Relaxed structures from a DFT study of P at the Σ5 (310)[001] symmetric tilt grain boundary in fcc Rh

They can include metastable forms and reference structures, such as a clean host or a free molecule. Learned potentials proposed many of the starting structures, and made any amorphous part.

A periodic cell (PRh152), relaxed in r2SCAN with the first 24 atoms held:
153
Lattice="7.6012 6.0093 0 -7.6012 6.0093 0 0 0 23.541" pbc="T T T"
Rh -1.9 2.79 0.584
Rh 1.9 2.79 0.584
Rh -1.9 8.799 0.584
Rh 1.9 8.799 0.584
Rh 0 0.885 0.99
Rh -3.801 6.894 0.99
Rh 0 6.894 0.99
Rh 3.801 6.894 0.99
Rh -5.701 5.105 1.767
Rh -1.9 5.105 1.767
Rh 1.9 5.105 1.767
Rh 5.701 5.105 1.767
Rh -1.9 2.1 21.774
Rh 1.9 2.1 21.774
Rh -1.9 8.109 21.774
Rh 1.9 8.109 21.774
Rh -3.8 3.89 22.551
Rh 0 3.889 22.551
Rh 3.8 3.89 22.551
Rh 0 9.899 22.551
Rh -5.701 5.795 22.957
Rh -1.9 5.795 22.957
Rh 1.9 5.794 22.957
Rh 5.701 5.795 22.957
Rh -3.797 3.301 2.248
Rh 0.005 3.297 2.257
Rh 3.804 3.294 2.263
Rh 0.007 9.303 2.257
Rh -1.891 1.5 2.84
Rh -5.693 7.507 2.848
Rh -1.896 7.504 2.843
Rh 1.912 7.503 2.849
Rh -3.796 5.689 3.475
Rh 0.003 5.69 3.478
Rh 3.812 5.693 3.467
Rh 0.012 11.701 3.472
Rh -1.893 3.883 4.094
Rh 1.908 3.881 4.1
Rh -1.886 9.89 4.091
Rh 1.912 9.89 4.094
Rh 3.813 8.103 4.649
Rh 0.021 2.091 4.676
Rh -3.789 8.088 4.68
Rh 0.004 8.096 4.666
Rh 1.905 6.308 5.244
Rh 5.731 6.311 5.236
Rh -5.687 6.3 5.258
Rh -1.893 6.293 5.253
Rh 3.819 4.504 5.836
Rh -3.795 4.495 5.875
Rh 0.006 4.484 5.876
Rh 0.03 10.499 5.862
Rh -1.906 2.677 6.464
Rh 1.933 2.676 6.505
Rh -1.865 8.675 6.474
Rh 1.92 8.693 6.479
Rh 3.815 6.904 7.02
Rh 0.036 0.901 7.072
Rh -3.787 6.895 7.108
Rh 0.007 6.879 7.051
Rh 1.944 5.082 7.618
Rh 5.74 5.099 7.595
Rh -5.675 5.12 7.671
Rh -1.908 5.079 7.651
Rh 0.036 3.262 8.25
Rh 3.875 3.295 8.164
Rh 0.031 9.259 8.236
Rh -3.792 3.265 8.267
Rh 1.911 7.437 8.89
Rh -1.905 7.461 8.925
Rh 5.728 7.464 8.878
Rh -5.605 7.57 9.047
Rh 3.866 5.793 9.35
Rh 0.012 5.662 9.44
Rh 0.005 11.695 9.444
Rh -3.786 5.666 9.515
Rh -1.923 3.819 9.986
Rh 1.904 9.821 9.953
Rh -1.741 9.869 9.951
P 1.151 3.799 10.194
Rh 3.374 3.656 10.597
Rh 0.032 8.024 10.785
Rh 3.786 8.065 10.799
Rh -0.048 1.978 10.88
Rh -5.814 6.018 11.201
Rh 1.932 5.97 11.151
Rh -1.805 6.075 11.194
Rh 5.656 6.131 11.186
Rh -3.816 7.491 11.758
Rh 1.87 9.246 12.345
Rh -1.897 9.281 12.344
Rh -1.941 3.235 12.374
Rh 1.725 3.313 12.42
Rh -3.832 5.071 12.811
Rh 3.796 5.157 12.843
Rh -0.041 11.15 12.839
Rh -0.069 5.162 12.899
Rh -5.748 6.939 13.531
Rh -1.935 6.948 13.531
Rh 1.877 6.923 13.501
Rh 5.669 6.923 13.548
Rh -0.074 2.721 14.118
Rh -0.022 8.734 14.054
Rh 3.767 8.714 14.058
Rh -3.837 8.783 14.089
Rh 1.877 10.527 14.645
Rh -1.947 4.523 14.667
Rh 1.861 4.54 14.701
Rh 5.677 4.522 14.666
Rh -0.024 0.325 15.273
Rh -3.833 6.341 15.269
Rh -0.03 6.347 15.276
Rh 3.771 6.324 15.284
Rh -1.946 2.119 15.915
Rh 1.876 2.13 15.9
Rh -1.923 8.144 15.899
Rh 1.876 8.132 15.88
Rh -3.829 3.92 16.475
Rh -0.031 3.929 16.489
Rh 3.775 3.921 16.495
Rh -0.016 9.932 16.473
Rh -5.722 5.714 17.047
Rh -1.929 5.72 17.051
Rh 1.884 5.719 17.074
Rh 5.67 5.708 17.064
Rh -0.022 1.509 17.668
Rh -3.821 7.521 17.672
Rh -0.02 7.522 17.668
Rh 3.775 7.526 17.683
Rh -1.918 3.32 18.296
Rh 1.882 3.319 18.297
Rh -1.916 9.328 18.294
Rh 1.88 9.326 18.289
Rh -3.818 5.107 18.865
Rh -0.017 5.114 18.871
Rh 3.784 5.116 18.884
Rh -0.016 11.119 18.864
Rh -5.716 6.901 19.439
Rh -1.916 6.901 19.441
Rh 1.881 6.907 19.448
Rh 5.688 6.904 19.444
Rh -0.009 2.7 20.068
Rh -3.81 8.706 20.068
Rh -0.011 8.71 20.07
Rh 3.789 8.71 20.071
Rh -1.907 4.509 20.696
Rh 1.893 4.513 20.697
Rh 5.693 4.512 20.695
Rh 1.892 10.521 20.695
Rh -0.004 0.299 21.28
Rh -3.805 6.307 21.279
Rh -0.006 6.31 21.286
Rh 3.796 6.31 21.288

A periodic cell (PRh151), relaxed in r2SCAN with the first 24 atoms held:
152
Lattice="7.6012 6.0093 0 -7.6012 6.0093 0 0 0 23.541" pbc="T T T"
Rh -1.9 2.79 0.584
Rh 1.9 2.79 0.584
Rh -1.9 8.799 0.584
Rh 1.9 8.799 0.584
Rh 0 0.885 0.99
Rh -3.801 6.894 0.99
Rh 0 6.894 0.99
Rh 3.801 6.894 0.99
Rh -5.701 5.105 1.767
Rh -1.9 5.105 1.767
Rh 1.9 5.105 1.767
Rh 5.701 5.105 1.767
Rh -1.9 2.1 21.774
Rh 1.9 2.1 21.774
Rh -1.9 8.109 21.774
Rh 1.9 8.109 21.774
Rh -3.8 3.89 22.551
Rh 0 3.889 22.551
Rh 3.8 3.89 22.551
Rh 0 9.899 22.551
Rh -5.701 5.795 22.957
Rh -1.9 5.795 22.957
Rh 1.9 5.794 22.957
Rh 5.701 5.795 22.957
Rh -3.8 3.289 2.265
Rh 0 3.286 2.266
Rh 3.801 3.283 2.275
Rh 0 9.295 2.267
Rh -5.7 7.496 2.859
Rh -1.897 7.496 2.857
Rh 1.903 7.498 2.858
Rh 5.7 7.498 2.858
Rh -3.8 5.67 3.49
Rh 0.003 5.671 3.493
Rh 3.799 5.68 3.476
Rh -0.003 11.678 3.492
Rh -1.901 3.867 4.112
Rh 1.899 3.862 4.111
Rh -1.902 9.871 4.112
Rh 1.899 9.876 4.113
Rh -0.007 2.058 4.679
Rh -3.8 8.062 4.689
Rh 0.006 8.069 4.679
Rh 3.8 8.071 4.695
Rh -5.701 6.271 5.269
Rh -1.903 6.272 5.269
Rh 1.9 6.267 5.271
Rh 5.699 6.267 5.271
Rh 0.005 4.449 5.894
Rh 3.798 4.447 5.918
Rh -3.802 4.453 5.886
Rh -0.01 10.456 5.896
Rh -1.888 2.642 6.509
Rh 1.891 2.632 6.524
Rh -1.897 8.642 6.526
Rh 1.884 8.65 6.508
Rh -0.005 0.834 7.081
Rh -0.003 6.844 7.081
Rh 3.797 6.881 7.072
Rh -3.805 6.881 7.165
Rh -5.705 5.036 7.661
Rh -1.905 5.038 7.661
Rh 1.911 5.061 7.668
Rh 5.683 5.06 7.669
P 3.797 3.112 7.97
Rh -3.802 3.236 8.284
Rh 0.053 3.231 8.334
Rh -0.059 9.241 8.336
Rh 1.855 7.437 8.93
Rh 5.742 7.436 8.93
Rh -5.773 7.344 8.952
Rh -1.832 7.342 8.954
Rh -3.803 5.617 9.543
Rh 0.038 5.582 9.481
Rh 3.796 5.797 9.455
Rh -0.04 11.593 9.48
Rh 2.397 3.65 9.848
Rh -2.406 9.658 9.852
Rh -1.881 3.795 9.966
Rh 1.877 9.804 9.967
Rh -0.006 1.996 10.852
Rh 0.007 8 10.855
Rh 3.802 8.026 10.872
Rh 1.901 6.05 11.162
Rh 5.696 6.048 11.159
Rh -5.783 6.058 11.188
Rh -1.823 6.056 11.188
Rh -3.804 7.745 11.454
Rh -1.908 3.314 12.346
Rh 1.847 3.393 12.287
Rh 1.901 9.323 12.346
Rh -1.853 9.402 12.288
Rh -3.804 5.209 12.764
Rh -0.013 5.197 12.82
Rh 3.797 5.227 12.796
Rh 0.004 11.207 12.818
Rh -5.696 7.032 13.473
Rh -1.91 7.032 13.472
Rh 1.896 6.993 13.484
Rh 5.7 6.994 13.482
Rh 0 2.791 14.016
Rh -3.803 8.842 13.995
Rh -0.005 8.801 14.017
Rh 3.798 8.799 14.025
Rh -5.694 4.594 14.625
Rh -1.912 4.594 14.626
Rh 1.895 4.589 14.628
Rh 5.703 4.589 14.629
Rh 0.006 0.392 15.232
Rh -3.802 6.402 15.227
Rh -0.01 6.401 15.232
Rh 3.799 6.386 15.24
Rh -1.9 2.181 15.854
Rh 1.909 2.187 15.853
Rh -1.911 8.196 15.854
Rh 1.897 8.191 15.855
Rh -3.802 3.97 16.448
Rh -0.003 3.973 16.446
Rh 0.001 9.982 16.447
Rh 3.798 3.971 16.451
Rh -5.7 5.764 17.022
Rh -1.906 5.762 17.023
Rh 1.901 5.762 17.028
Rh 5.697 5.761 17.027
Rh 0.001 1.553 17.64
Rh -3.803 7.562 17.644
Rh -0.006 7.561 17.641
Rh 3.799 7.563 17.642
Rh -1.899 3.352 18.267
Rh 1.899 3.354 18.269
Rh -1.901 9.364 18.269
Rh 1.898 9.362 18.268
Rh -3.803 5.138 18.847
Rh -0.002 5.141 18.845
Rh -0.002 11.15 18.846
Rh 3.798 5.144 18.854
Rh -5.703 6.93 19.422
Rh -1.904 6.929 19.422
Rh 1.895 6.931 19.422
Rh 5.699 6.932 19.423
Rh -0.001 2.719 20.055
Rh -3.802 8.727 20.055
Rh -0.003 8.729 20.056
Rh 3.799 8.728 20.056
Rh -5.701 4.525 20.683
Rh -1.899 4.525 20.683
Rh 1.901 4.526 20.683
Rh 5.7 4.526 20.683
Rh 0 0.308 21.269
Rh -3.801 6.317 21.268
Rh 0 6.318 21.269
Rh 3.8 6.319 21.271

A periodic cell (PRh151), relaxed in r2SCAN with the first 24 atoms held:
152
Lattice="7.6012 6.0093 0 -7.6012 6.0093 0 0 0 23.541" pbc="T T T"
Rh -1.9 2.79 0.584
Rh 1.9 2.79 0.584
Rh -1.9 8.799 0.584
Rh 1.9 8.799 0.584
Rh 0 0.885 0.99
Rh -3.801 6.894 0.99
Rh 0 6.894 0.99
Rh 3.801 6.894 0.99
Rh -5.701 5.105 1.767
Rh -1.9 5.105 1.767
Rh 1.9 5.105 1.767
Rh 5.701 5.105 1.767
Rh -1.9 2.1 21.774
Rh 1.9 2.1 21.774
Rh -1.9 8.109 21.774
Rh 1.9 8.109 21.774
Rh -3.8 3.89 22.551
Rh 0 3.889 22.551
Rh 3.8 3.89 22.551
Rh 0 9.899 22.551
Rh -5.701 5.795 22.957
Rh -1.9 5.795 22.957
Rh 1.9 5.794 22.957
Rh 5.701 5.795 22.957
Rh -3.801 3.306 2.267
Rh 0.001 3.305 2.263
Rh 3.801 3.308 2.262
Rh -0.001 9.314 2.265
Rh -1.898 1.512 2.852
Rh 1.903 1.51 2.852
Rh -1.902 7.519 2.852
Rh 1.899 7.52 2.852
Rh -3.802 5.706 3.481
Rh -0.002 5.708 3.481
Rh 3.799 5.709 3.485
Rh -0.002 11.717 3.48
Rh -1.899 3.906 4.11
Rh 1.902 3.906 4.11
Rh -1.905 9.915 4.11
Rh 1.897 9.915 4.11
Rh 0.003 2.115 4.684
Rh -3.802 8.125 4.686
Rh -0.006 8.125 4.685
Rh 3.799 8.121 4.683
Rh -5.704 6.335 5.262
Rh -1.901 6.335 5.262
Rh 1.896 6.334 5.263
Rh 5.702 6.333 5.26
Rh -3.802 4.526 5.885
Rh 0.001 4.527 5.886
Rh 3.798 4.532 5.888
Rh -0.006 10.536 5.886
Rh -1.904 2.716 6.501
Rh 1.898 2.73 6.51
Rh -1.908 8.739 6.511
Rh 1.897 8.727 6.501
Rh -0.011 0.931 7.073
Rh -3.805 6.948 7.064
Rh 0.002 6.94 7.073
Rh 3.795 6.927 7.082
Rh -5.707 5.142 7.653
Rh -1.902 5.143 7.654
Rh 1.898 5.146 7.673
Rh 5.694 5.147 7.672
Rh -3.804 3.307 8.273
Rh -0.015 3.353 8.287
Rh 0.006 9.361 8.287
Rh 3.796 3.337 8.373
Rh -1.9 1.533 8.912
Rh 1.884 1.542 8.899
Rh 1.891 7.542 8.913
Rh -1.898 7.553 8.904
Rh -3.805 5.702 9.452
Rh -0.027 5.763 9.514
Rh 3.798 5.754 9.526
Rh 0.017 11.771 9.513
Rh -1.92 3.954 10.018
Rh 1.844 3.972 10.031
Rh -1.853 9.983 10.03
Rh 1.911 9.962 10.017
P -3.817 7.883 10.45
Rh -0.013 2.173 10.767
Rh 0.006 8.181 10.765
Rh 3.798 8.166 10.77
Rh -5.651 6.321 11.204
Rh -1.959 6.322 11.204
Rh 1.886 6.282 11.194
Rh 5.709 6.283 11.194
Rh 1.971 3.127 12.319
Rh -1.974 9.139 12.32
Rh -1.907 3.189 12.36
Rh 1.899 9.197 12.36
Rh -0.004 5.08 12.72
Rh 3.795 5.107 12.728
Rh -0.008 11.089 12.723
Rh -3.807 5.079 12.786
Rh -5.701 6.862 13.583
Rh -1.907 6.864 13.582
Rh 1.896 6.88 13.554
Rh 5.696 6.881 13.554
Rh 0.014 2.673 14.023
Rh -0.021 8.683 14.024
Rh 3.797 8.68 14.048
Rh -3.804 8.679 14.079
Rh -1.895 4.466 14.627
Rh 1.899 4.465 14.603
Rh -1.909 10.475 14.604
Rh 1.887 10.474 14.628
Rh -0.009 0.277 15.258
Rh -3.803 6.28 15.275
Rh 0.003 6.286 15.258
Rh 3.798 6.29 15.256
Rh -1.893 2.09 15.882
Rh 1.895 2.087 15.896
Rh -1.897 8.097 15.896
Rh 1.891 8.099 15.882
Rh -3.803 3.884 16.462
Rh 0.004 3.884 16.454
Rh 3.798 3.889 16.461
Rh -0.007 9.893 16.455
Rh -5.709 5.675 17.04
Rh -1.899 5.675 17.04
Rh 1.897 5.675 17.029
Rh 5.698 5.675 17.029
Rh -0.004 1.481 17.662
Rh -3.802 7.491 17.665
Rh 0 7.49 17.662
Rh 3.798 7.489 17.652
Rh -1.901 3.293 18.28
Rh 1.9 3.293 18.283
Rh -1.902 9.303 18.284
Rh 1.898 9.302 18.28
Rh -3.803 5.086 18.858
Rh 0 5.085 18.858
Rh 3.798 5.086 18.855
Rh -0.004 11.094 18.858
Rh -5.705 6.885 19.434
Rh -1.903 6.884 19.434
Rh 1.9 6.883 19.43
Rh 5.696 6.883 19.43
Rh -0.003 2.682 20.059
Rh -3.802 8.692 20.063
Rh -0.001 8.691 20.059
Rh 3.799 8.692 20.058
Rh -1.901 4.501 20.689
Rh 1.9 4.501 20.69
Rh -1.901 10.511 20.691
Rh 1.9 10.51 20.689
Rh -0.001 0.288 21.273
Rh -3.801 6.297 21.275
Rh 0 6.297 21.274
Rh 3.8 6.297 21.275

A slab (PRh152), relaxed in r2SCAN with the first 24 atoms held:
153
Lattice="7.6012 6.0093 0 -7.6012 6.0093 0 0 0 35.29" pbc="T T F"
Rh -1.902 2.07 15.888
Rh 1.899 2.069 15.888
Rh -1.902 8.079 15.888
Rh 1.899 8.079 15.888
Rh -3.802 3.863 16.633
Rh -0.002 3.863 16.633
Rh 3.799 3.863 16.633
Rh -0.002 9.872 16.633
Rh -5.702 5.768 17.058
Rh -1.902 5.768 17.058
Rh 1.899 5.768 17.058
Rh 5.699 5.768 17.058
Rh -1.902 2.848 18.229
Rh 1.899 2.848 18.229
Rh -1.902 8.857 18.229
Rh 1.899 8.857 18.229
Rh -0.002 0.94 18.611
Rh -3.802 6.949 18.611
Rh -0.002 6.949 18.611
Rh 3.799 6.949 18.611
Rh -5.702 5.164 19.42
Rh -1.902 5.164 19.42
Rh 1.899 5.164 19.42
Rh 5.699 5.164 19.42
P -0.008 7.417 6.285
Rh -1.846 9.273 6.446
Rh 1.838 9.276 6.445
Rh -1.915 3.272 6.481
Rh 1.903 3.273 6.479
Rh -3.835 5.036 7.03
Rh 3.825 5.035 7.03
Rh -0.007 5.089 6.954
Rh -0.005 11.122 7.04
Rh -1.939 6.856 7.526
Rh 1.928 6.857 7.524
Rh -5.704 6.876 7.569
Rh 5.695 6.876 7.567
Rh -0.005 2.66 8.117
Rh -3.786 8.658 8.094
Rh 3.774 8.658 8.096
Rh -0.004 8.712 8.202
Rh -1.91 4.492 8.736
Rh 1.898 4.492 8.735
Rh -1.897 10.504 8.755
Rh 1.888 10.505 8.755
Rh -0.004 0.298 9.366
Rh -3.821 6.306 9.367
Rh -0.003 6.292 9.374
Rh 3.811 6.306 9.364
Rh -1.905 2.083 9.937
Rh 1.896 2.084 9.937
Rh -1.909 8.085 9.959
Rh 1.9 8.085 9.959
Rh -3.808 3.88 10.545
Rh -0.004 3.885 10.54
Rh 3.801 3.881 10.544
Rh -0.005 9.91 10.597
Rh -1.909 5.674 11.128
Rh 1.902 5.674 11.13
Rh 5.704 5.679 11.148
Rh -5.712 5.679 11.15
Rh -0.003 1.482 11.759
Rh -3.807 7.482 11.757
Rh -0.005 7.478 11.757
Rh 3.8 7.481 11.756
Rh -1.905 3.266 12.355
Rh 1.899 3.267 12.355
Rh -1.905 9.277 12.366
Rh 1.899 9.275 12.366
Rh -3.803 5.069 12.945
Rh -0.004 5.067 12.944
Rh 3.797 5.069 12.946
Rh -0.002 11.088 12.969
Rh -5.706 6.871 13.543
Rh -1.905 6.869 13.539
Rh 1.897 6.868 13.54
Rh 5.699 6.871 13.542
Rh -0.003 2.668 14.165
Rh -3.806 8.672 14.161
Rh -0.003 8.671 14.16
Rh 3.8 8.672 14.16
Rh -1.903 4.475 14.776
Rh 1.899 4.474 14.777
Rh -1.903 10.482 14.781
Rh 1.9 10.482 14.781
Rh -0.002 0.263 15.374
Rh -3.801 6.271 15.369
Rh -0.002 6.271 15.367
Rh 3.799 6.27 15.369
Rh -3.802 3.354 19.918
Rh -0.001 3.355 19.917
Rh 3.8 3.355 19.917
Rh -0.001 9.364 19.917
Rh -1.902 1.558 20.498
Rh 1.899 1.558 20.497
Rh -1.902 7.568 20.498
Rh 1.899 7.568 20.497
Rh -3.804 5.757 21.127
Rh -0.003 5.757 21.127
Rh 3.798 5.757 21.127
Rh -0.003 11.766 21.128
Rh -1.904 3.951 21.748
Rh 1.897 3.951 21.748
Rh -1.904 9.96 21.748
Rh 1.897 9.961 21.748
Rh -0.003 2.15 22.334
Rh -3.804 8.159 22.334
Rh -0.003 8.159 22.334
Rh 3.798 8.159 22.334
Rh -5.703 6.358 22.926
Rh -1.903 6.358 22.926
Rh 1.898 6.358 22.926
Rh 5.698 6.358 22.926
Rh -3.804 4.564 23.527
Rh -0.003 4.564 23.527
Rh 3.797 4.564 23.527
Rh -0.003 10.574 23.527
Rh -1.904 2.756 24.147
Rh 1.897 2.757 24.147
Rh -1.903 8.766 24.147
Rh 1.897 8.766 24.147
Rh -0.004 0.965 24.732
Rh -3.805 6.975 24.732
Rh -0.004 6.974 24.732
Rh 3.796 6.974 24.732
Rh -5.705 5.169 25.342
Rh -1.904 5.169 25.341
Rh 1.897 5.169 25.342
Rh 5.697 5.169 25.342
Rh -3.805 3.394 25.923
Rh -0.004 3.394 25.922
Rh 3.797 3.394 25.923
Rh -0.004 9.403 25.923
Rh -1.905 1.576 26.53
Rh 1.895 1.576 26.53
Rh -1.905 7.586 26.53
Rh 1.895 7.586 26.53
Rh -3.806 5.744 27.169
Rh -0.006 5.744 27.168
Rh 3.795 5.744 27.169
Rh -0.005 11.754 27.169
Rh -1.905 3.953 27.714
Rh 1.896 3.953 27.714
Rh -1.905 9.962 27.714
Rh 1.896 9.962 27.714
Rh -0.005 2.14 28.245
Rh -3.806 8.149 28.245
Rh -0.005 8.149 28.245
Rh 3.796 8.149 28.245
Rh -5.706 6.384 28.794
Rh -1.905 6.384 28.794
Rh 1.895 6.384 28.794
Rh 5.696 6.384 28.794

A slab (PRh152), relaxed in r2SCAN with the first 24 atoms held:
153
Lattice="7.6012 6.0093 0 -7.6012 6.0093 0 0 0 35.29" pbc="T T F"
Rh -1.902 2.07 15.888
Rh 1.899 2.069 15.888
Rh -1.902 8.079 15.888
Rh 1.899 8.079 15.888
Rh -3.802 3.863 16.633
Rh -0.002 3.863 16.633
Rh 3.799 3.863 16.633
Rh -0.002 9.872 16.633
Rh -5.702 5.768 17.058
Rh -1.902 5.768 17.058
Rh 1.899 5.768 17.058
Rh 5.699 5.768 17.058
Rh -1.902 2.848 18.229
Rh 1.899 2.848 18.229
Rh -1.902 8.857 18.229
Rh 1.899 8.857 18.229
Rh -0.002 0.94 18.611
Rh -3.802 6.949 18.611
Rh -0.002 6.949 18.611
Rh 3.799 6.949 18.611
Rh -5.702 5.164 19.42
Rh -1.902 5.164 19.42
Rh 1.899 5.164 19.42
Rh 5.699 5.164 19.42
P 1.894 5.422 5.782
Rh 1.894 3.236 6.45
Rh -1.93 3.287 6.489
Rh -1.882 9.297 6.49
Rh 1.896 9.358 6.484
Rh -0.038 5.067 6.96
Rh 3.827 5.067 6.96
Rh -3.8 5.061 7.051
Rh -0.012 11.07 7.051
Rh 1.896 6.929 7.492
Rh -5.707 6.833 7.594
Rh -1.916 6.873 7.58
Rh 5.707 6.873 7.58
Rh -0.011 2.647 8.11
Rh -3.802 8.657 8.111
Rh -0.001 8.669 8.132
Rh 3.792 8.67 8.133
Rh 1.895 4.494 8.745
Rh -1.919 4.489 8.772
Rh -1.893 10.499 8.772
Rh 1.895 10.489 8.78
Rh -0.003 0.304 9.369
Rh -3.806 6.313 9.369
Rh -0.005 6.309 9.351
Rh 3.796 6.309 9.351
Rh -1.91 2.077 9.947
Rh 1.897 2.083 9.938
Rh -1.898 8.087 9.946
Rh 1.897 8.086 9.963
Rh -0.001 3.883 10.539
Rh 3.794 3.884 10.54
Rh -3.813 3.883 10.573
Rh 0.004 9.892 10.572
Rh -5.705 5.683 11.147
Rh -1.898 5.673 11.139
Rh 1.896 5.672 11.124
Rh 5.692 5.674 11.14
Rh -0.006 1.475 11.761
Rh -3.802 7.484 11.761
Rh -0.002 7.48 11.762
Rh 3.795 7.479 11.763
Rh -1.9 3.265 12.359
Rh 1.898 3.263 12.359
Rh -1.906 9.274 12.359
Rh 1.898 9.281 12.37
Rh 0 5.067 12.947
Rh 3.794 5.067 12.947
Rh -3.799 5.073 12.954
Rh -0.008 11.082 12.954
Rh -5.704 6.871 13.546
Rh -1.903 6.87 13.543
Rh 1.896 6.868 13.536
Rh 5.697 6.87 13.543
Rh -0.002 2.663 14.162
Rh -3.804 8.672 14.162
Rh -0.005 8.672 14.162
Rh 3.799 8.672 14.162
Rh -1.9 4.475 14.78
Rh 1.898 4.475 14.777
Rh -1.904 10.484 14.779
Rh 1.899 10.483 14.776
Rh -0.001 0.263 15.373
Rh -3.802 6.272 15.373
Rh -0.001 6.271 15.371
Rh 3.799 6.271 15.37
Rh -3.802 3.355 19.917
Rh -0.001 3.355 19.916
Rh 3.8 3.355 19.916
Rh -0.001 9.364 19.916
Rh -1.902 1.558 20.497
Rh 1.899 1.558 20.497
Rh -1.902 7.568 20.497
Rh 1.899 7.568 20.497
Rh -3.803 5.757 21.127
Rh -0.003 5.757 21.127
Rh 3.798 5.757 21.127
Rh -0.003 11.766 21.127
Rh -1.904 3.951 21.748
Rh 1.897 3.951 21.747
Rh -1.903 9.961 21.748
Rh 1.897 9.961 21.748
Rh -0.003 2.15 22.333
Rh -3.803 8.159 22.333
Rh -0.003 8.159 22.333
Rh 3.798 8.159 22.333
Rh -5.703 6.359 22.925
Rh -1.903 6.359 22.925
Rh 1.898 6.359 22.925
Rh 5.699 6.359 22.925
Rh -3.804 4.565 23.526
Rh -0.003 4.565 23.526
Rh 3.797 4.565 23.526
Rh -0.003 10.574 23.526
Rh -1.903 2.757 24.146
Rh 1.897 2.757 24.146
Rh -1.903 8.766 24.146
Rh 1.897 8.766 24.146
Rh -0.004 0.966 24.731
Rh -3.805 6.975 24.731
Rh -0.004 6.975 24.731
Rh 3.797 6.975 24.731
Rh -5.704 5.17 25.34
Rh -1.904 5.17 25.341
Rh 1.897 5.17 25.34
Rh 5.697 5.17 25.341
Rh -3.805 3.395 25.922
Rh -0.004 3.395 25.922
Rh 3.797 3.395 25.922
Rh -0.004 9.404 25.922
Rh -1.905 1.577 26.529
Rh 1.895 1.577 26.529
Rh -1.905 7.586 26.529
Rh 1.895 7.586 26.529
Rh -3.806 5.745 27.167
Rh -0.005 5.745 27.168
Rh 3.795 5.745 27.168
Rh -0.005 11.754 27.167
Rh -1.905 3.953 27.713
Rh 1.896 3.954 27.713
Rh -1.905 9.963 27.713
Rh 1.896 9.963 27.713
Rh -0.005 2.141 28.244
Rh -3.806 8.15 28.244
Rh -0.005 8.15 28.244
Rh 3.796 8.15 28.244
Rh -5.706 6.384 28.793
Rh -1.905 6.384 28.793
Rh 1.895 6.384 28.793
Rh 5.696 6.384 28.793
